Relaxed structures from a DFT study of interstitial H in amorphous InGaZnO4 (cooled at 3 K/ps)

They can include metastable forms and reference structures, such as a clean host or a free molecule. Learned potentials proposed many of the starting structures, and made any amorphous part.

A periodic cell (Ga24HIn24O96Zn24, charge +1), relaxed in HSE06:
169
Lattice="12.8984 0 0 0 12.8984 0 0 0 12.8984" pbc="T T T"
Zn 3.359 6.607 0.206
O 9.696 11.934 0.178
O 1.46 2.891 0.285
O 11.351 1.388 0.378
O 4.798 2.381 0.448
O 7.642 4.28 0.372
Zn 7.902 6.327 0.439
O 12.643 7.101 0.386
Ga 7.87 12.183 0.353
O 11.56 4.046 0.604
O 5.815 12.216 0.61
Ga 10.906 7.672 0.835
O 7.832 1.029 1.052
Zn 5.71 4.299 1.068
O 9.669 6.401 1.056
O 4.982 9.353 1.256
Ga 0.938 12.209 1.328
H 5.848 7.529 1.448
O 3.962 5.045 1.521
O 7.65 10.629 1.459
Zn 10.638 0.01 1.624
In 12.737 2.424 1.559
O 12.126 11.587 1.637
In 3.065 3.108 1.677
O 6.521 6.895 1.742
O 2.676 7.64 1.693
In 8.409 2.822 1.848
In 5.807 1.063 1.879
O 0.997 5.148 1.853
O 2.413 11.326 1.937
Zn 10.767 5.054 2.098
Zn 3.114 9.495 2.062
O 10.713 8.908 2.201
Ga 5.941 10.594 2.169
In 0.695 7.245 2.34
O 0.866 0.816 2.426
Zn 9.02 9.818 2.412
O 6.491 3.059 2.645
O 3.95 1.489 2.844
Zn 3.494 6.336 2.993
O 9.448 4.011 3.092
O 11.689 6.527 3.063
O 5.306 12.046 3.144
Zn 3.357 12.504 3.096
O 10.202 1.228 3.165
O 0.547 9.133 3.237
O 12.208 3.463 3.289
In 11.793 10.399 3.291
O 2.106 3.286 3.551
Ga 0.808 4.572 3.659
In 6.792 7.583 3.709
O 8.768 8.364 3.844
O 6.193 9.555 3.828
O 9.81 11.172 3.763
O 7.163 0.885 3.914
Ga 10.52 7.581 3.993
O 1.755 6.233 4.051
O 3.274 9.593 4.114
Zn 8.935 0.058 4.209
Zn 0.736 0.302 4.265
Ga 11.106 2.397 4.296
O 4.78 6.884 4.281
Ga 6.38 2.542 4.518
O 7.15 5.817 4.658
In 3.386 2.235 4.823
O 4.912 3.717 4.755
Ga 6.076 12.478 4.826
O 2.585 0.134 4.945
O 12.799 11.456 4.896
In 8.817 4.727 4.971
In 1.436 9.738 4.986
O 11.085 9.013 5.15
Ga 4.814 9.665 5.06
Ga 5.408 5.416 5.164
O 12.406 1.414 5.339
O 10.165 6.314 5.379
In 9.044 9.943 5.393
O 7.62 11.586 5.475
O 5.285 1.208 5.633
O 10.417 3.435 5.679
O 0.278 4.812 5.68
O 7.535 3.214 5.805
Ga 1.386 6.352 5.841
O 4.866 11.393 5.774
O 9.592 0.579 6.094
O 0.7 8.055 6.17
In 11.47 12.505 6.224
Zn 0.581 2.807 6.422
Zn 11.367 5.06 6.385
Ga 3.295 12.095 6.399
O 2.477 2.859 6.565
Zn 9.153 2.329 6.702
O 8.038 8.638 6.666
O 5.147 8.817 6.652
Ga 11.963 8.718 6.776
O 2.212 10.625 6.754
O 2.776 6.142 6.947
O 5.343 5.495 7.002
Zn 9.11 7.11 6.951
O 10.111 10.96 7.054
In 8.248 12.242 7.341
O 8.565 5.349 7.394
Ga 5.253 1.277 7.535
O 3.78 0.202 7.844
In 3.392 4.238 7.826
In 6.814 4.185 7.759
In 4.325 7.256 7.76
O 10.81 7.765 7.791
Ga 6.647 9.099 7.764
O 6.879 0.72 8.143
O 12.548 2.601 8.114
O 5.099 3.003 8.121
O 12.664 9.795 8.136
O 12.13 12.57 8.152
Ga 1.608 9.91 8.349
O 8.585 2.906 8.413
O 11.401 5.111 8.418
O 7.137 10.703 8.49
O 1.538 4.692 8.863
O 5.961 7.88 8.968
O 2.65 8.382 8.964
In 11.029 10.995 9.034
Ga 12.588 1.099 9.169
Ga 12.784 4.057 9.18
In 9.29 4.728 9.313
Ga 11.373 6.833 9.255
O 9.103 12.551 9.325
O 3.983 5.757 9.454
Zn 2.951 12.869 9.566
O 2.269 10.97 9.726
In 8.09 1.452 9.804
In 1.932 6.499 9.755
O 7.196 4.96 9.867
O 1.314 0.91 9.966
Ga 8.059 11.118 10.012
O 0.015 7.262 10.082
O 9.864 6.524 10.224
O 9.426 9.946 10.293
O 11.367 1.375 10.51
In 5.877 6.542 10.563
O 3.33 2.754 10.874
In 3.287 9.288 10.857
O 11.906 11.254 10.935
O 4.323 0.206 11.019
O 6.557 2.203 11.017
O 9.053 3.28 10.991
O 12.441 4.123 10.964
Zn 3.679 4.574 11.136
Zn 9.114 8.091 11.069
O 5.086 10.19 11.23
Zn 0.984 11.196 11.255
O 7.283 12.001 11.401
Ga 4.795 1.926 11.54
Ga 7.173 3.903 11.475
Zn 1.741 1.773 11.613
O 4.351 7.617 11.72
Zn 12.838 8.321 11.742
In 10.909 2.943 11.83
O 2.158 5.745 11.76
Ga 5.414 11.871 11.752
Zn 11.907 0.108 11.886
O 5.491 4.872 11.884
O 7.34 7.627 11.865
O 1.496 9.415 11.877
Zn 10.465 10.518 12.103
O 10.786 8.637 12.155
Zn 5.811 8.827 12.474
O 0.974 12.745 12.463
In 0.423 5.02 12.739

A periodic cell (Ga24HIn24O96Zn24, charge +1), relaxed in r2SCAN:
169
Lattice="12.8984 0 0 0 12.8984 0 0 0 12.8984" pbc="T T T"
Zn 3.352 6.599 0.216
O 9.693 11.921 0.161
O 1.463 2.904 0.272
Ga 7.863 12.173 0.331
O 11.345 1.377 0.377
O 4.787 2.375 0.444
O 7.688 4.224 0.374
Zn 7.927 6.239 0.412
O 12.64 7.087 0.375
O 11.549 4.056 0.616
O 5.826 12.229 0.598
Ga 10.896 7.655 0.815
Zn 5.74 4.154 1.025
O 7.845 1.006 1.052
O 9.66 6.394 1.117
O 4.838 9.523 1.218
Ga 0.922 12.232 1.327
O 7.625 10.591 1.415
O 4.066 5.097 1.545
Zn 10.606 0.004 1.616
In 12.733 2.434 1.56
H 5.677 6.5 1.608
O 6.507 7.004 1.595
O 12.107 11.604 1.615
In 3.055 3.162 1.696
O 2.67 7.645 1.688
O 1.055 5.139 1.847
In 5.811 1.059 1.889
In 8.482 2.759 1.906
O 2.371 11.35 1.982
Zn 10.773 5.044 2.136
Zn 3.059 9.518 2.075
Ga 5.904 10.639 2.143
O 10.726 8.897 2.188
In 0.689 7.257 2.329
O 0.868 0.841 2.43
Zn 9.024 9.815 2.353
O 6.519 3.053 2.637
O 3.94 1.52 2.852
Zn 3.457 6.371 3.015
O 10.145 1.281 3.114
O 11.717 6.507 3.09
O 5.291 12.09 3.145
Zn 3.337 12.539 3.098
O 9.485 3.995 3.166
O 0.563 9.154 3.219
O 12.197 3.5 3.284
In 11.796 10.411 3.281
O 2.095 3.309 3.576
In 6.775 7.613 3.615
Ga 0.796 4.598 3.672
O 9.798 11.194 3.707
O 8.763 8.368 3.8
O 6.187 9.59 3.796
O 7.167 0.899 3.922
Ga 10.522 7.586 3.974
O 1.746 6.262 4.063
O 3.264 9.579 4.119
Zn 8.924 0.055 4.189
Zn 0.733 0.327 4.266
Ga 11.049 2.459 4.276
O 4.785 6.915 4.251
Ga 6.375 2.56 4.519
O 7.138 5.822 4.56
O 4.903 3.737 4.739
In 3.379 2.243 4.844
Ga 6.067 12.491 4.831
O 12.808 11.474 4.887
O 2.574 0.143 4.958
In 8.801 4.767 5.027
Ga 4.816 9.667 5.047
In 1.428 9.756 4.998
Ga 5.414 5.44 5.141
O 11.085 9.034 5.126
O 12.373 1.441 5.304
O 10.176 6.354 5.393
In 9.03 9.945 5.352
O 7.614 11.586 5.452
O 5.281 1.221 5.643
O 10.417 3.458 5.718
O 0.277 4.818 5.683
O 7.523 3.22 5.819
O 4.863 11.396 5.774
Ga 1.372 6.37 5.858
O 9.58 0.587 6.062
O 0.678 8.067 6.183
In 11.469 12.524 6.214
Zn 0.546 2.809 6.404
Zn 11.374 5.09 6.382
Ga 3.29 12.097 6.412
O 2.443 2.85 6.584
O 8.03 8.64 6.637
O 5.147 8.818 6.64
Zn 9.147 2.322 6.702
Ga 11.941 8.752 6.779
O 2.212 10.628 6.779
O 5.349 5.504 6.982
O 2.764 6.147 6.961
Zn 9.111 7.135 6.971
O 10.121 10.951 7.025
In 8.253 12.232 7.328
O 8.561 5.361 7.366
Ga 5.259 1.27 7.552
In 3.379 4.23 7.837
In 6.802 4.18 7.771
In 4.33 7.26 7.766
O 10.783 7.815 7.818
Ga 6.648 9.098 7.751
O 3.781 0.198 7.862
O 6.891 0.716 8.149
O 12.51 2.609 8.101
O 5.087 2.996 8.139
O 12.145 12.573 8.146
O 12.668 9.801 8.155
O 8.59 2.896 8.412
O 11.409 5.143 8.403
Ga 1.615 9.91 8.38
O 7.126 10.706 8.476
O 1.537 4.687 8.883
O 5.985 7.872 8.96
O 2.676 8.39 8.987
In 11.02 11.005 9.037
Ga 12.576 1.108 9.166
Ga 12.775 4.062 9.171
In 9.31 4.719 9.294
Ga 11.375 6.861 9.264
O 9.136 12.507 9.309
O 4.002 5.745 9.463
Zn 2.938 12.872 9.579
In 8.12 1.418 9.824
In 1.946 6.506 9.767
O 2.284 10.974 9.758
O 7.209 4.953 9.857
O 1.31 0.936 9.958
Ga 8.044 11.095 10.01
O 0.023 7.275 10.095
O 9.87 6.513 10.238
O 9.412 9.923 10.303
O 11.335 1.355 10.503
In 5.902 6.546 10.575
O 3.337 2.739 10.863
In 3.346 9.29 10.906
O 4.313 0.163 11.03
O 6.553 2.183 11.011
O 9.047 3.256 10.979
O 12.421 4.123 10.956
O 11.916 11.236 10.95
Zn 3.707 4.557 11.138
Zn 9.096 8.081 11.065
O 5.193 10.108 11.262
Zn 0.997 11.184 11.279
O 7.288 12.056 11.364
Ga 4.796 1.888 11.532
Ga 7.19 3.878 11.464
Zn 1.735 1.777 11.613
Zn 12.851 8.338 11.748
Ga 5.42 11.816 11.749
In 10.898 2.935 11.838
O 2.179 5.724 11.767
O 4.373 7.58 11.758
Zn 11.897 0.093 11.883
O 5.518 4.843 11.899
O 7.369 7.579 11.88
O 1.522 9.408 11.912
O 10.795 8.621 12.136
Zn 10.459 10.498 12.104
O 0.975 12.76 12.455
In 0.425 5.014 12.729
Zn 5.819 8.68 12.693

A periodic cell (Ga24HIn24O96Zn24, charge +1), relaxed in HSE06:
169
Lattice="12.8984 0 0 0 12.8984 0 0 0 12.8984" pbc="T T T"
Zn 3.333 6.605 0.212
O 9.688 11.915 0.187
O 1.472 2.897 0.29
Ga 7.862 12.171 0.349
O 11.348 1.393 0.374
O 4.795 2.364 0.442
O 7.672 4.225 0.356
Zn 7.92 6.25 0.408
O 12.635 7.096 0.384
O 11.56 4.052 0.6
O 5.821 12.237 0.609
Ga 10.897 7.678 0.828
Zn 5.725 4.149 0.999
O 7.844 1.006 1.068
O 9.663 6.408 1.07
O 4.848 9.522 1.233
Ga 0.918 12.233 1.347
O 7.622 10.61 1.448
O 4.05 5.081 1.529
Zn 10.617 0.018 1.615
In 12.733 2.436 1.552
H 5.684 6.499 1.63
O 6.517 6.986 1.619
In 3.063 3.148 1.689
O 2.651 7.644 1.692
O 12.108 11.608 1.651
O 1.029 5.152 1.846
In 5.81 1.055 1.892
In 8.448 2.776 1.882
O 2.359 11.348 2.007
Zn 10.761 5.059 2.096
Zn 3.069 9.514 2.088
O 10.712 8.912 2.199
Ga 5.907 10.635 2.161
In 0.675 7.258 2.337
O 0.85 0.845 2.438
Zn 9.017 9.837 2.395
O 6.508 3.038 2.635
O 3.942 1.519 2.843
Zn 3.44 6.356 3.007
O 10.168 1.268 3.143
O 9.453 4.021 3.101
O 11.687 6.529 3.064
Zn 3.345 12.537 3.106
O 0.539 9.141 3.246
O 5.298 12.089 3.154
O 12.207 3.48 3.283
In 11.788 10.409 3.296
O 2.117 3.324 3.561
In 6.772 7.613 3.622
Ga 0.797 4.589 3.661
O 8.753 8.376 3.823
O 6.172 9.576 3.806
O 9.802 11.185 3.754
O 7.171 0.892 3.937
Ga 10.51 7.593 3.98
O 1.728 6.253 4.057
O 3.257 9.569 4.139
Zn 8.934 0.062 4.211
O 4.793 6.884 4.222
Zn 0.73 0.312 4.273
Ga 11.091 2.423 4.288
Ga 6.378 2.549 4.517
O 7.152 5.845 4.588
O 4.917 3.732 4.739
In 3.388 2.253 4.827
Ga 6.073 12.488 4.839
O 12.793 11.467 4.902
O 2.577 0.155 4.959
In 8.807 4.755 4.97
In 1.425 9.75 5.001
Ga 5.427 5.434 5.135
O 11.075 9.022 5.147
Ga 4.81 9.671 5.059
O 12.388 1.429 5.331
O 10.164 6.333 5.373
In 9.035 9.947 5.383
O 7.611 11.582 5.478
O 5.279 1.222 5.635
O 10.409 3.451 5.678
O 0.272 4.82 5.684
O 7.53 3.237 5.796
O 4.854 11.4 5.771
Ga 1.374 6.363 5.852
O 9.585 0.582 6.091
O 0.689 8.063 6.18
In 11.466 12.518 6.23
Zn 0.571 2.816 6.417
Zn 11.359 5.074 6.38
Ga 3.287 12.104 6.407
O 2.469 2.869 6.564
O 5.15 8.818 6.647
Zn 9.14 2.336 6.685
O 8.044 8.65 6.669
Ga 11.953 8.734 6.78
O 2.204 10.636 6.772
O 2.784 6.149 6.931
O 5.355 5.512 6.973
Zn 9.113 7.124 6.952
O 10.116 10.963 7.051
In 8.247 12.234 7.342
O 8.566 5.357 7.375
Ga 5.252 1.285 7.538
In 3.389 4.248 7.815
In 6.809 4.198 7.752
In 4.332 7.258 7.76
O 10.81 7.771 7.796
Ga 6.647 9.1 7.762
O 3.781 0.209 7.852
O 6.881 0.722 8.131
O 12.558 2.602 8.117
O 5.096 3.015 8.112
O 12.668 9.796 8.149
O 12.133 12.575 8.155
O 8.579 2.91 8.399
O 11.404 5.114 8.412
Ga 1.616 9.908 8.37
O 7.131 10.703 8.491
O 1.539 4.707 8.856
O 5.971 7.869 8.959
O 2.665 8.381 8.982
In 11.031 11 9.038
Ga 12.601 1.1 9.172
Ga 12.789 4.063 9.176
In 9.296 4.729 9.292
Ga 11.378 6.836 9.256
O 9.104 12.54 9.324
O 3.992 5.75 9.448
Zn 2.96 12.858 9.578
O 2.285 10.963 9.747
In 8.099 1.445 9.787
In 1.944 6.502 9.766
O 7.203 4.959 9.851
O 1.322 0.905 9.976
Ga 8.053 11.106 10.017
O 0.02 7.254 10.088
O 9.867 6.518 10.22
O 9.428 9.941 10.29
O 11.373 1.371 10.509
In 5.898 6.55 10.572
O 3.351 2.733 10.876
In 3.326 9.28 10.89
O 11.916 11.251 10.941
O 4.335 0.163 11.031
O 6.567 2.184 11.006
O 9.065 3.275 10.965
O 12.446 4.122 10.961
Zn 3.704 4.558 11.12
Zn 9.107 8.084 11.068
O 5.142 10.114 11.278
Zn 0.997 11.184 11.274
Ga 7.192 3.886 11.448
O 7.282 11.995 11.4
Ga 4.811 1.885 11.533
Zn 1.755 1.772 11.62
O 4.359 7.577 11.745
Zn 12.841 8.323 11.741
In 10.911 2.943 11.822
O 2.168 5.721 11.759
Ga 5.416 11.809 11.769
Zn 11.92 0.109 11.885
O 5.516 4.844 11.874
O 7.357 7.584 11.868
O 1.512 9.399 11.882
O 10.788 8.635 12.148
Zn 10.463 10.517 12.093
O 0.977 12.743 12.475
In 0.423 5.023 12.735
Zn 5.792 8.693 12.671

A periodic cell (Ga24HIn24O96Zn24, charge +1), relaxed in r2SCAN:
169
Lattice="12.8984 0 0 0 12.8984 0 0 0 12.8984" pbc="T T T"
O 9.686 11.93 0.139
O 1.467 2.918 0.24
Zn 3.317 6.553 0.238
Zn 5.844 8.065 0.271
Ga 7.862 12.179 0.338
O 11.37 1.366 0.364
O 4.698 2.287 0.39
O 7.736 4.228 0.381
Zn 8.059 6.22 0.427
O 12.65 7.095 0.375
O 11.555 4.038 0.613
O 5.842 12.276 0.608
Ga 10.923 7.664 0.836
O 7.861 1.035 1.017
O 4.867 9.534 1.146
O 9.743 6.37 1.191
Zn 5.866 4.659 1.253
Ga 0.931 12.217 1.3
O 7.64 10.617 1.442
In 12.765 2.42 1.546
O 3.97 5.069 1.541
Zn 10.614 0.005 1.596
In 3.114 3.116 1.64
O 6.491 6.73 1.557
O 12.113 11.594 1.601
O 2.693 7.662 1.692
In 5.823 1.141 1.837
O 1.022 5.162 1.838
In 8.479 2.789 1.887
O 2.415 11.357 1.922
Zn 3.017 9.522 2.102
Zn 10.856 5.016 2.184
O 10.729 8.899 2.206
Ga 5.929 10.644 2.153
In 0.707 7.257 2.338
O 0.894 0.819 2.41
Zn 9.021 9.807 2.376
O 6.521 3.144 2.628
O 3.989 1.523 2.869
Zn 3.499 6.357 3.004
O 10.147 1.26 3.099
O 11.752 6.518 3.134
O 5.287 12.069 3.133
Zn 3.351 12.554 3.065
O 9.526 3.956 3.189
O 0.589 9.176 3.193
O 12.211 3.495 3.266
In 11.798 10.416 3.279
O 2.097 3.272 3.516
In 6.767 7.518 3.473
Ga 0.829 4.585 3.649
O 6.164 9.51 3.721
O 9.798 11.192 3.716
O 8.743 8.349 3.8
O 7.147 0.924 3.876
Ga 10.511 7.582 3.969
O 1.786 6.242 4.059
O 3.266 9.576 4.113
Zn 8.907 0.062 4.168
Ga 11.025 2.475 4.242
Zn 0.732 0.328 4.253
O 4.786 6.926 4.269
Ga 6.369 2.583 4.497
O 7.137 5.806 4.562
In 3.375 2.25 4.829
O 4.896 3.751 4.757
Ga 6.054 12.504 4.804
O 2.579 0.13 4.928
O 12.807 11.472 4.883
In 8.8 4.76 5.03
Ga 4.836 9.624 5.019
In 1.427 9.749 4.996
O 11.078 9.033 5.12
Ga 5.415 5.455 5.162
O 12.36 1.44 5.276
In 9.017 9.939 5.348
O 10.167 6.351 5.394
O 7.604 11.596 5.426
O 5.28 1.216 5.632
O 10.424 3.456 5.716
O 0.284 4.807 5.665
O 4.878 11.365 5.746
O 7.518 3.213 5.816
Ga 1.385 6.351 5.847
O 9.562 0.589 6.049
O 0.678 8.05 6.16
In 11.453 12.53 6.191
Zn 0.531 2.801 6.383
Zn 11.383 5.089 6.361
Ga 3.305 12.075 6.37
O 2.431 2.848 6.567
O 5.144 8.805 6.636
Zn 9.151 2.325 6.693
O 8.035 8.662 6.673
Ga 11.941 8.73 6.758
O 2.219 10.616 6.766
O 5.35 5.516 7.002
O 2.738 6.139 7.005
Zn 9.095 7.135 6.959
O 10.095 10.965 7.021
In 8.235 12.242 7.314
O 8.539 5.371 7.373
Ga 5.248 1.258 7.538
O 3.773 0.178 7.827
In 6.795 4.168 7.769
In 4.324 7.255 7.776
O 10.773 7.815 7.803
Ga 6.63 9.114 7.752
In 3.363 4.201 7.86
O 6.887 0.729 8.142
O 12.482 2.594 8.074
O 5.078 2.985 8.13
O 12.663 9.791 8.127
O 12.145 12.561 8.123
O 8.594 2.908 8.397
O 11.396 5.137 8.383
Ga 1.604 9.913 8.363
O 7.086 10.727 8.488
O 1.512 4.641 8.872
O 5.926 7.955 9.017
O 2.65 8.375 8.98
In 11.024 10.991 9.014
Ga 12.564 1.099 9.145
Ga 12.74 4.039 9.156
Ga 11.36 6.851 9.239
In 9.288 4.724 9.302
O 9.119 12.527 9.313
O 3.991 5.766 9.473
Zn 2.905 12.853 9.531
In 1.908 6.466 9.717
In 8.118 1.451 9.812
O 2.274 10.951 9.751
O 1.306 0.948 9.933
O 7.187 4.94 9.865
Ga 8.063 11.098 9.991
O 0.006 7.268 10.069
O 9.869 6.513 10.234
O 9.421 9.916 10.28
O 11.336 1.353 10.489
In 5.927 6.561 10.579
O 3.316 2.832 10.784
O 4.345 0.257 10.881
O 12.405 4.118 10.945
In 3.245 9.178 10.912
O 11.911 11.232 10.928
O 6.549 2.199 11.011
O 9.041 3.253 10.975
Zn 9.1 8.081 11.07
Zn 3.73 4.621 11.178
Zn 0.994 11.175 11.272
O 7.245 11.957 11.373
Ga 4.762 1.974 11.472
Ga 7.165 3.887 11.511
Zn 1.732 1.848 11.551
O 2.154 5.759 11.749
Zn 12.803 8.319 11.725
O 4.726 10.324 11.733
In 10.889 2.925 11.838
O 4.408 7.591 11.819
Ga 5.401 11.999 11.751
Zn 11.917 0.095 11.861
O 5.53 4.889 11.946
O 7.416 7.502 11.9
O 1.455 9.391 11.921
Zn 10.461 10.505 12.091
O 10.771 8.621 12.154
O 0.98 12.75 12.431
In 0.414 5.014 12.721
H 4.732 10.036 12.775

A periodic cell (Ga24HIn24O96Zn24, charge +1), relaxed in HSE06:
169
Lattice="12.8984 0 0 0 12.8984 0 0 0 12.8984" pbc="T T T"
Zn 3.293 6.57 0.232
O 9.678 11.921 0.165
O 1.475 2.911 0.258
Zn 5.842 8.083 0.26
O 11.369 1.38 0.361
O 4.712 2.288 0.395
O 7.715 4.242 0.359
Zn 8.05 6.239 0.42
O 12.645 7.101 0.382
Ga 7.859 12.172 0.36
O 11.57 4.034 0.593
O 5.845 12.29 0.622
Ga 10.924 7.682 0.846
O 7.863 1.035 1.04
O 9.746 6.38 1.144
Zn 5.846 4.673 1.215
O 4.867 9.537 1.164
Ga 0.923 12.214 1.324
In 12.764 2.42 1.537
O 3.953 5.064 1.521
O 7.631 10.624 1.47
Zn 10.623 0.017 1.597
In 3.123 3.109 1.634
O 6.491 6.75 1.552
O 12.111 11.594 1.64
O 2.667 7.662 1.696
In 5.822 1.14 1.843
O 0.998 5.173 1.837
In 8.438 2.816 1.852
O 2.395 11.351 1.959
Zn 10.846 5.024 2.147
Zn 3.026 9.517 2.124
O 10.715 8.909 2.215
Ga 5.927 10.639 2.174
In 0.689 7.259 2.346
O 0.871 0.822 2.42
Zn 9.011 9.821 2.415
O 6.507 3.132 2.624
O 3.988 1.521 2.86
Zn 3.478 6.346 2.995
O 10.186 1.229 3.142
O 9.496 3.974 3.119
O 11.723 6.534 3.11
O 5.292 12.065 3.146
Zn 3.359 12.551 3.076
O 0.564 9.162 3.225
O 12.22 3.474 3.263
In 11.787 10.411 3.297
O 2.121 3.29 3.504
In 6.758 7.515 3.471
Ga 0.828 4.575 3.638
O 6.149 9.496 3.732
O 8.731 8.351 3.817
O 9.796 11.176 3.76
O 7.149 0.918 3.891
Ga 10.496 7.587 3.973
O 1.763 6.234 4.052
O 3.258 9.562 4.138
Zn 8.917 0.067 4.194
O 4.791 6.896 4.241
Zn 0.73 0.31 4.262
Ga 11.076 2.43 4.257
Ga 6.371 2.574 4.494
O 7.148 5.819 4.566
In 3.383 2.257 4.812
O 4.908 3.744 4.757
Ga 6.06 12.502 4.814
O 2.581 0.142 4.933
O 12.791 11.463 4.901
In 8.805 4.744 4.962
Ga 4.831 9.629 5.031
In 1.423 9.745 5.002
O 11.066 9.02 5.139
Ga 5.428 5.448 5.15
O 12.381 1.426 5.309
O 10.151 6.327 5.37
In 9.02 9.94 5.377
O 7.601 11.594 5.454
O 5.277 1.217 5.626
O 10.414 3.447 5.672
O 0.279 4.809 5.666
O 4.869 11.369 5.745
O 7.524 3.233 5.791
Ga 1.385 6.346 5.839
O 9.568 0.583 6.082
O 0.687 8.047 6.159
In 11.451 12.525 6.212
Zn 0.56 2.806 6.397
Zn 11.366 5.071 6.355
Ga 3.303 12.084 6.37
O 2.46 2.866 6.547
O 5.148 8.805 6.642
Zn 9.142 2.339 6.675
O 8.049 8.669 6.699
Ga 11.953 8.715 6.76
O 2.209 10.627 6.762
Zn 9.097 7.122 6.937
O 5.36 5.527 6.988
O 2.76 6.144 6.971
O 10.092 10.974 7.049
In 8.231 12.244 7.332
O 8.544 5.367 7.381
Ga 5.242 1.277 7.526
In 6.803 4.188 7.747
O 3.774 0.189 7.821
In 3.376 4.224 7.83
In 4.329 7.253 7.768
O 10.8 7.769 7.778
Ga 6.632 9.114 7.759
O 6.876 0.737 8.124
O 12.535 2.585 8.093
O 5.087 3.009 8.103
O 12.666 9.784 8.125
O 12.135 12.562 8.135
O 8.58 2.921 8.384
O 11.393 5.105 8.39
Ga 1.608 9.912 8.358
O 7.094 10.722 8.5
O 1.522 4.662 8.845
O 5.918 7.95 9.011
O 2.646 8.369 8.979
In 11.038 10.983 9.016
Ga 12.591 1.089 9.153
Ga 12.76 4.04 9.16
Ga 11.365 6.822 9.226
In 9.276 4.732 9.297
O 9.08 12.559 9.333
O 3.984 5.775 9.456
Zn 2.934 12.84 9.538
In 1.91 6.466 9.716
O 2.281 10.941 9.745
In 8.095 1.479 9.779
O 7.183 4.95 9.857
O 1.322 0.918 9.955
Ga 8.068 11.106 10
O 0.006 7.244 10.058
O 9.87 6.515 10.214
O 9.437 9.935 10.266
O 11.374 1.366 10.495
In 5.927 6.571 10.575
O 3.336 2.823 10.803
O 4.378 0.255 10.889
O 12.439 4.111 10.948
In 3.234 9.173 10.901
O 11.911 11.244 10.92
O 6.563 2.207 11.009
O 9.061 3.272 10.961
Zn 9.117 8.085 11.063
Zn 3.728 4.623 11.154
Zn 0.995 11.168 11.273
O 7.234 11.878 11.414
Ga 4.781 1.969 11.483
Ga 7.166 3.901 11.489
Zn 1.751 1.853 11.555
O 2.147 5.757 11.74
Zn 12.792 8.296 11.715
In 10.906 2.931 11.82
O 4.403 7.6 11.809
O 4.65 10.348 11.772
Ga 5.401 11.986 11.776
Zn 11.942 0.108 11.865
O 5.527 4.9 11.92
O 7.411 7.514 11.879
O 1.446 9.371 11.885
Zn 10.464 10.522 12.08
O 10.768 8.633 12.162
O 0.978 12.724 12.456
In 0.416 5.019 12.727
H 4.681 10.048 12.791
